Relaxed point defects in Ag2CdSiSe3S (Cm)

Each is one defect in a periodic cell, named by the atoms that it adds and removes. Nearby atoms may have rearranged, and its site needn't be the most stable one. Unless it was free, the lattice is the bulk crystal's, which may come from another functional.

Mg in place of one Si atom (Ag12Cd6MgS6Se18Si5), loosely relaxed in r2SCAN+rVV10:
48
Lattice="3.9692 8.1486 -5.9284 4.0808 8.1486 5.9443 8.05 -8.1486 0.016" pbc="T T T"
S 11.862 -0.11 -4.311
S 7.756 4.012 -4.294
Cd 10.082 4.115 -3.156
Si 10.145 0.009 -3.048
Si 6.046 4.041 -3.04
Cd 6.144 -0.056 -2.946
Cd 5.996 8.096 -2.928
Se 9.661 6.56 -2.167
Se 10.016 1.876 -1.755
Se 13.859 5.954 -1.845
Se 1.866 1.87 -1.736
Se 5.96 -2.31 -1.568
Se 10.037 -1.767 -1.633
Se 6.015 2.23 -1.616
Se 5.912 5.798 -1.574
Se 5.878 10.394 -1.582
Se 9.938 10.319 -1.416
Ag 3.825 2.653 -0.291
Ag 8.044 6.332 -0.106
Ag 7.664 14.306 -0.067
Ag 7.911 -6.383 0.029
Ag 7.958 -2.017 0.023
Ag 8.028 2.123 0.035
Ag 12.029 10.263 0.018
Ag 3.835 -2.161 0.079
Ag 11.832 2.029 0.078
Ag 3.842 5.658 0.083
Ag 7.839 9.953 0.072
Ag 12.568 5.821 0.345
S 8.347 0.041 1.272
Se 4.583 7.989 1.311
Se 8.387 -4.184 1.4
Se 8.349 4.241 1.502
Se 12.403 8.138 1.487
Se 8.35 12.214 1.453
S 11.864 3.932 1.688
S 7.998 8.113 1.702
S 3.891 3.894 1.803
Se 4.478 -0.43 1.962
Cd 10.399 0.094 2.64
Mg 6.758 0.581 2.856
Si 2.054 3.989 2.894
Si 10.135 4.07 2.936
Si 6.232 8.182 2.882
Cd 6.145 12.313 2.874
Cd 6.215 4.276 3.103
Se 10.066 2.202 4.244
Se 5.968 6.519 4.412

Mg in place of one Si atom (Ag12Cd6MgS6Se18Si5, charge +2), loosely relaxed in r2SCAN+rVV10:
48
Lattice="3.9692 8.1486 -5.9284 4.0808 8.1486 5.9443 8.05 -8.1486 0.016" pbc="T T T"
S 11.87 -0.088 -4.308
S 7.752 4.033 -4.262
Se 8.445 7.687 -3.942
Si 10.14 -0.006 -3.064
Cd 10.06 4.079 -3.095
Si 6.019 4.06 -3.043
Cd 6.118 -0.045 -2.94
Cd 5.99 8.068 -2.911
Se 9.642 6.535 -2.136
Se 13.827 5.937 -1.846
Se 9.988 -1.801 -1.668
Se 1.827 1.834 -1.724
Se 10.085 1.824 -1.705
Se 6.016 -2.339 -1.586
Se 5.974 2.249 -1.608
Se 5.933 10.385 -1.594
Se 5.888 5.795 -1.536
Se 10.038 10.271 -1.371
Ag 3.764 2.629 -0.293
Ag 8.032 2.154 -0.065
Ag 8.005 6.345 -0.07
Ag 7.65 14.39 -0.116
Ag 7.866 -6.366 0.046
Ag 3.926 -2.164 0.045
Ag 3.761 5.634 0.023
Ag 7.955 -1.93 0.059
Ag 11.93 1.977 0.093
Ag 7.912 10.049 0.062
Ag 12.135 10.324 0.054
Ag 12.558 5.862 0.353
S 8.417 0.118 1.239
Se 4.581 7.926 1.328
Se 8.346 -4.144 1.403
Se 8.331 12.287 1.443
Se 8.297 4.208 1.511
Se 12.386 8.15 1.502
S 11.84 3.932 1.629
S 7.997 8.142 1.687
S 3.888 3.91 1.786
Cd 10.433 0.056 2.688
Mg 6.746 0.532 2.81
Cd 6.105 12.248 2.844
Si 2.058 3.994 2.874
Si 10.126 4.06 2.886
Si 6.236 8.15 2.879
Cd 6.168 4.262 3.13
Se 10.07 2.209 4.235
Se 6.007 6.505 4.449

Mg in place of one Si atom (Ag12Cd6MgS6Se18Si5, charge +1, atomic moments summing to 0.8 μB), loosely relaxed in r2SCAN+rVV10:
48
Lattice="3.9692 8.1486 -5.9284 4.0808 8.1486 5.9443 8.05 -8.1486 0.016" pbc="T T T"
S 11.869 -0.1 -4.312
S 7.76 4.045 -4.265
Si 10.144 0 -3.054
Cd 10.088 4.111 -3.132
Si 6.031 4.069 -3.032
Cd 6.131 -0.059 -2.929
Cd 5.988 8.091 -2.899
Se 9.695 6.557 -2.156
Se 13.83 5.95 -1.885
Se 1.848 1.859 -1.734
Se 10.059 1.859 -1.74
Se 6.003 -2.334 -1.56
Se 10.021 -1.777 -1.637
Se 5.984 2.243 -1.616
Se 5.919 10.403 -1.561
Se 5.927 5.803 -1.533
Se 10.046 10.32 -1.376
Ag 3.797 2.567 -0.245
Ag 8.079 6.356 -0.098
Ag 7.631 14.356 -0.111
Ag 7.866 -6.389 0.009
Ag 8.028 2.176 -0.032
Ag 3.892 -2.146 0.063
Ag 7.965 -1.974 0.072
Ag 11.871 1.988 0.098
Ag 3.814 5.625 0.07
Ag 7.925 10.02 0.062
Ag 12.148 10.304 0.072
Ag 12.559 5.836 0.302
S 8.382 0.11 1.23
Se 4.604 7.948 1.306
Se 8.374 -4.188 1.382
Se 8.312 4.243 1.51
Se 12.388 8.123 1.502
Se 8.337 12.273 1.456
S 11.842 3.937 1.651
S 8.01 8.138 1.694
S 3.894 3.876 1.803
Se 4.484 -0.416 1.979
Cd 10.425 0.077 2.624
Mg 6.752 0.568 2.829
Si 2.053 3.981 2.876
Si 10.123 4.078 2.904
Si 6.242 8.175 2.878
Cd 6.112 12.293 2.867
Cd 6.183 4.299 3.12
Se 10.055 2.198 4.211
Se 5.988 6.534 4.44

Mg in place of one Si atom (Ag24Cd12MgS12Se36Si11, charge -2), relaxed in r2SCAN+rVV10:
96
Lattice="-0.0558 12.2229 -5.9364 -7.9385 0 11.8567 8.1615 0 11.8887" pbc="T T T"
Se 1.958 9.98 -1.671
Se -2.052 10.422 -1.665
Ag -0.062 1.869 -0.005
Ag -0.053 6.272 0.012
Ag -0.069 10.023 0.004
Se 0.33 4.071 1.431
Se 0.308 12.213 1.454
S -0.162 8.147 1.644
S -4.171 12.221 1.639
S -0.159 0.009 1.65
Si -1.896 0.003 2.867
Cd -1.913 4.043 2.854
Si 2.11 4.064 2.895
Si -1.904 8.134 2.874
Cd 2.137 8.135 2.89
Cd -1.905 12.191 2.946
Se -6.048 10.412 4.216
Se 2.035 10.411 4.246
Se -2.003 1.802 4.274
Se 1.993 2.247 4.256
Se 1.989 5.876 4.291
Se -2.006 6.308 4.252
Se -2.022 9.905 4.297
Se 6.05 10.033 4.26
Ag -4.071 1.875 5.933
Ag 3.977 1.929 5.934
Ag 3.966 6.288 5.949
Ag -4.103 9.989 5.95
Ag 3.99 10.035 5.94
Ag -0.028 10.265 5.939
Ag -0.022 2.184 5.95
Ag -0.053 5.946 5.957
Ag -4.032 6.295 5.954
Se -3.765 12.214 7.209
Se -3.618 4.066 7.35
Se 4.422 4.127 7.42
Se 0.381 8.109 7.413
S 3.886 0.017 7.524
S -0.109 4.053 7.58
S -4.127 8.129 7.606
S 3.911 8.165 7.588
Si 2.184 0.002 8.801
Si -1.85 4.036 8.817
Cd -5.846 4.099 8.803
Cd 2.178 4.097 8.829
Si -5.869 8.168 8.819
Si 2.171 8.17 8.835
Cd 6.2 8.166 8.821
Si 6.196 4.117 8.862
Cd -1.843 8.175 8.932
Se -5.984 1.819 10.154
Se 2.101 1.816 10.182
Se -1.978 2.254 10.227
Se 6.11 2.27 10.206
Se -1.943 5.836 10.201
Se -5.951 6.353 10.214
Se 2.064 6.355 10.233
Se 2.097 9.992 10.19
Se 6.103 5.923 10.264
Se -1.912 10.272 10.365
Ag 0.035 1.988 11.865
Ag -4.046 2.228 11.91
Ag 4.054 2.194 11.883
Ag -3.966 5.938 11.872
Ag 4.026 5.947 11.894
Ag 0.001 6.284 11.884
Ag 0.086 9.964 11.93
Ag -3.994 10.32 11.87
Ag 4.046 10.355 11.887
S 0.14 0.014 13.294
Se 4.514 0.004 13.304
Se -3.565 8.122 13.335
Se 4.479 8.147 13.311
Se 0.424 4.126 13.368
S -4.082 4.104 13.547
S 3.961 4.069 13.518
S -0.049 8.111 13.575
Cd -5.753 0 14.649
Cd 2.198 0.004 14.617
Mg -1.754 0.001 14.733
Si 2.223 4.056 14.774
Cd 2.243 8.123 14.767
Si -1.797 8.174 14.787
Cd -1.803 4.07 14.89
Se 2.141 2.235 16.13
Se 2.167 5.869 16.176
Se -1.9 6.395 16.2
Se -1.867 1.955 16.302
Ag 0.096 5.972 17.808
Ag 0.098 10.366 17.812
Ag 0.12 2.308 17.865
Se 0.535 0.023 19.175
Se 0.506 8.166 19.253
S 0.01 4.164 19.513
Cd -1.738 0.039 20.571
Si 2.274 0.004 20.663

Mg in place of one Si atom (Ag24Cd12MgS12Se36Si11, charge -1, atomic moments summing to 0.7 μB), relaxed in r2SCAN+rVV10:
96
Lattice="-0.0558 12.2229 -5.9364 -7.9385 0 11.8567 8.1615 0 11.8887" pbc="T T T"
Se 2.007 9.991 -1.647
Se -2.043 10.427 -1.631
Ag -0.074 1.866 0.012
Ag -0.05 6.256 0.03
Ag -0.032 10.025 0.004
Se 0.346 4.06 1.457
Se 0.307 12.212 1.468
S -0.16 8.148 1.648
S -0.161 0.014 1.676
Si -1.897 0.004 2.895
Cd -1.908 4.048 2.874
Si 2.122 4.064 2.921
Si -1.903 8.135 2.878
Cd 2.123 8.14 2.903
Cd -1.918 12.189 2.936
Se -6.053 10.413 4.224
Se -2.006 1.809 4.3
Se 2.032 2.247 4.294
Se 1.995 5.88 4.306
Se -2.007 6.314 4.26
Se -2.025 9.911 4.298
Se 6.052 10.035 4.272
Se 2.033 10.413 4.265
Ag -4.088 1.887 5.935
Ag 3.996 10.03 5.948
Ag 4.021 1.954 5.973
Ag -0.01 2.179 5.951
Ag -0.059 5.952 5.968
Ag -4.028 6.309 5.964
Ag 3.95 6.318 5.973
Ag -4.107 9.997 5.956
Ag -0.045 10.27 5.952
Se -3.618 4.075 7.36
Se 4.421 4.147 7.441
Se 0.374 8.118 7.421
Se -7.653 8.194 7.399
S 3.881 0.016 7.541
S -4.131 0.005 7.576
S -0.109 4.055 7.586
S -4.122 8.144 7.61
S 3.912 8.181 7.622
Si 2.176 0.003 8.818
Si -1.848 4.034 8.823
Cd -5.838 4.109 8.814
Cd 2.169 4.099 8.843
Si -5.857 8.174 8.837
Si 6.196 4.116 8.884
Cd -1.85 8.14 8.936
Si 2.165 8.174 8.851
Cd 6.206 8.163 8.864
Se -6.007 1.822 10.154
Se 2.083 1.818 10.197
Se -1.986 2.247 10.229
Se 6.101 2.271 10.229
Se -1.937 5.824 10.226
Se -5.943 6.358 10.23
Se 2.062 6.358 10.245
Se 2.068 9.992 10.219
Se 6.097 5.916 10.292
Se -1.907 10.269 10.351
Ag 0.01 1.964 11.885
Ag 4.029 2.19 11.894
Ag -4.077 2.254 11.89
Ag -3.966 5.906 11.896
Ag 4.016 5.932 11.925
Ag 0.013 6.265 11.911
Ag -3.95 10.296 11.905
Ag 4.035 10.358 11.886
Ag 0.063 9.954 11.953
Se -3.733 0.014 13.138
S 0.162 0.004 13.322
Se 4.52 0.001 13.321
Se 4.483 8.151 13.312
Se 0.415 4.103 13.377
Se -3.569 8.1 13.354
S 3.954 4.053 13.544
S -4.063 4.081 13.571
S -0.046 8.098 13.59
Cd -5.769 0.009 14.671
Mg -1.766 0.006 14.713
Cd 2.227 -0.001 14.653
Si 2.218 4.063 14.792
Cd 2.261 8.127 14.773
Si -1.796 8.175 14.806
Cd -1.793 4.111 14.916
Se 2.115 2.237 16.151
Se 2.157 5.875 16.19
Se -1.897 6.411 16.238
Se -1.858 1.957 16.3
Ag 0.106 6.002 17.849
Ag 0.094 10.385 17.823
Ag 0.117 2.307 17.881
Se 0.513 0.017 19.188
S 0.01 4.162 19.528
Cd -1.75 0.048 20.598
Si 2.265 0.004 20.668
